Relaxed structures: TaRh

Films of TaRh with (101) faces were cut to different thicknesses. Each has the bulk's composition, and bare surfaces. Indices refer to the conventional cell of the ordered crystal (P4/mmm). On the cubic axes of the simpler crystal in which Rh and Ta aren't told apart, (101) is of the type {111}. The in-plane lattice was held at the bulk's, and all atoms relaxed.

TaRh (P4/mmm), relaxed in r2SCAN+SOC:
{"group": "P4/mmm", "cell": {"a": 2.858, "c": 3.823}, "sites": [["Rh", "1d", 0.5, 0.5, 0.5], ["Ta", "1a", 0, 0, 0]]}

The (101) surface of TaRh (P4/mmm), 4.6 Å film, relaxed in r2SCAN:
4
Lattice="4.7785 0 0 0 2.854 0 0 0 15.2774" pbc="T T F"
Rh 1.044 1.427 6.325
Ta 3.433 0 6.735
Ta 1.044 0 8.543
Rh 3.433 1.427 8.952

The (101) surface of TaRh (P4/mmm), 4.6 Å film, relaxed in PBEsol:
4
Lattice="4.7614 0 0 0 2.8343 0 0 0 15.2774" pbc="T T F"
Rh 1.04 1.417 6.328
Ta 3.421 0 6.736
Ta 1.04 0 8.541
Rh 3.421 1.417 8.95

The (101) surface of TaRh (P4/mmm), 4.6 Å film, relaxed in r2SCAN+SOC:
4
Lattice="4.7729 0 0 0 2.8577 0 0 0 15.2774" pbc="T T F"
Rh 1.043 1.429 6.327
Ta 3.429 0 6.738
Ta 1.043 0 8.54
Rh 3.429 1.429 8.951

The (101) surface of TaRh (P4/mmm), 9.1 Å film, relaxed in r2SCAN (doubtful: the cells may differ in a second way, such as a distortion that only some of them made, so their differences needn't come from the stated change):
8
Lattice="4.7785 0 0 0 2.854 0 0 0 19.8323" pbc="T T F"
Ta 3.302 0 6.539
Rh 0.865 1.427 6.555
Ta 1.344 0 8.75
Rh 3.726 1.427 8.76
Ta 4.525 0 11.082
Rh 2.143 1.427 11.072
Ta 2.567 0 13.293
Rh 0.225 1.427 13.277

The (101) surface of TaRh (P4/mmm), 9.1 Å film, relaxed in PBEsol (doubtful: the cells may differ in a second way, such as a distortion that only some of them made, so their differences needn't come from the stated change):
8
Lattice="4.7614 0 0 0 2.8343 0 0 0 19.8323" pbc="T T F"
Ta 3.219 0 6.573
Rh 0.8 1.417 6.566
Ta 1.331 0 8.757
Rh 3.709 1.417 8.776
Ta 4.517 0 11.075
Rh 2.139 1.417 11.056
Ta 2.629 0 13.26
Rh 0.287 1.417 13.267

The (101) surface of TaRh (P4/mmm), 9.1 Å film, relaxed in r2SCAN+SOC (doubtful: the cells may differ in a second way, such as a distortion that only some of them made, so their differences needn't come from the stated change):
8
Lattice="4.7729 0 0 0 2.8577 0 0 0 19.8323" pbc="T T F"
Ta 3.324 0 6.529
Rh 0.891 1.429 6.558
Ta 1.35 0 8.75
Rh 3.727 1.429 8.757
Ta 4.512 0 11.082
Rh 2.136 1.429 11.075
Ta 2.538 0 13.304
Rh 0.198 1.429 13.274

The (101) surface of TaRh (P4/mmm), 13.7 Å film, relaxed in r2SCAN:
12
Lattice="4.7785 0 0 0 2.854 0 0 0 24.3872" pbc="T T F"
Ta 3.666 0 6.407
Rh 1.282 1.427 6.629
Rh 3.693 1.427 8.643
Ta 1.319 0 8.834
Rh 2.034 1.427 11.039
Ta 4.397 0 11.08
Ta 2.864 0 13.307
Rh 0.449 1.427 13.348
Ta 1.163 0 15.553
Rh 3.568 1.427 15.744
Rh 1.201 1.427 17.758
Ta 3.595 0 17.98

The (101) surface of TaRh (P4/mmm), 13.7 Å film, relaxed in PBEsol:
12
Lattice="4.7614 0 0 0 2.8343 0 0 0 24.3872" pbc="T T F"
Ta 3.64 0 6.434
Rh 1.263 1.417 6.642
Rh 3.681 1.417 8.667
Ta 1.312 0 8.844
Rh 2.029 1.417 11.046
Ta 4.388 0 11.084
Ta 2.847 0 13.303
Rh 0.444 1.417 13.342
Ta 1.162 0 15.543
Rh 3.554 1.417 15.72
Rh 1.21 1.417 17.745
Ta 3.595 0 17.953

The (101) surface of TaRh (P4/mmm), 13.7 Å film, relaxed in r2SCAN+SOC:
12
Lattice="4.7729 0 0 0 2.8577 0 0 0 24.3872" pbc="T T F"
Ta 3.676 0 6.405
Rh 1.294 1.429 6.633
Rh 3.696 1.429 8.643
Ta 1.327 0 8.834
Rh 2.034 1.429 11.04
Ta 4.394 0 11.078
Ta 2.858 0 13.309
Rh 0.445 1.429 13.347
Ta 1.152 0 15.553
Rh 3.556 1.429 15.744
Rh 1.186 1.429 17.755
Ta 3.577 0 17.982

The (101) surface of TaRh (P4/mmm), 18.2 Å film, relaxed in r2SCAN:
16
Lattice="4.7785 0 0 0 2.854 0 0 0 28.942" pbc="T T F"
Ta 3.767 0 6.397
Rh 1.384 1.427 6.606
Rh 3.737 1.427 8.634
Ta 1.377 0 8.811
Rh 2.058 1.427 11.032
Ta 4.426 0 11.053
Ta 2.794 0 13.325
Rh 0.406 1.427 13.329
Ta 1.081 0 15.617
Rh 3.469 1.427 15.613
Ta 4.227 0 17.889
Rh 1.817 1.427 17.91
Ta 2.498 0 20.131
Rh 0.138 1.427 20.308
Rh 2.491 1.427 22.336
Ta 0.107 0 22.545

The (101) surface of TaRh (P4/mmm), 18.2 Å film, relaxed in PBEsol:
16
Lattice="4.7614 0 0 0 2.8343 0 0 0 28.942" pbc="T T F"
Ta 3.757 0 6.439
Rh 1.382 1.417 6.634
Rh 3.716 1.417 8.672
Ta 1.361 0 8.837
Ta 4.407 0 11.069
Rh 2.044 1.417 11.05
Ta 2.779 0 13.331
Rh 0.399 1.417 13.333
Ta 1.081 0 15.611
Rh 3.461 1.417 15.609
Ta 4.215 0 17.873
Rh 1.816 1.417 17.892
Ta 2.499 0 20.105
Rh 0.144 1.417 20.27
Rh 2.479 1.417 22.308
Ta 0.104 0 22.503

The (101) surface of TaRh (P4/mmm), 18.2 Å film, relaxed in r2SCAN+SOC:
16
Lattice="4.7729 0 0 0 2.8577 0 0 0 28.942" pbc="T T F"
Ta 3.778 0 6.397
Rh 1.397 1.429 6.61
Rh 3.74 1.429 8.635
Ta 1.385 0 8.813
Ta 4.426 0 11.05
Rh 2.061 1.429 11.034
Ta 2.793 0 13.325
Rh 0.407 1.429 13.33
Ta 1.077 0 15.617
Rh 3.463 1.429 15.612
Ta 4.217 0 17.892
Rh 1.809 1.429 17.908
Ta 2.485 0 20.129
Rh 0.13 1.429 20.307
Rh 2.473 1.429 22.332
Ta 0.092 0 22.545
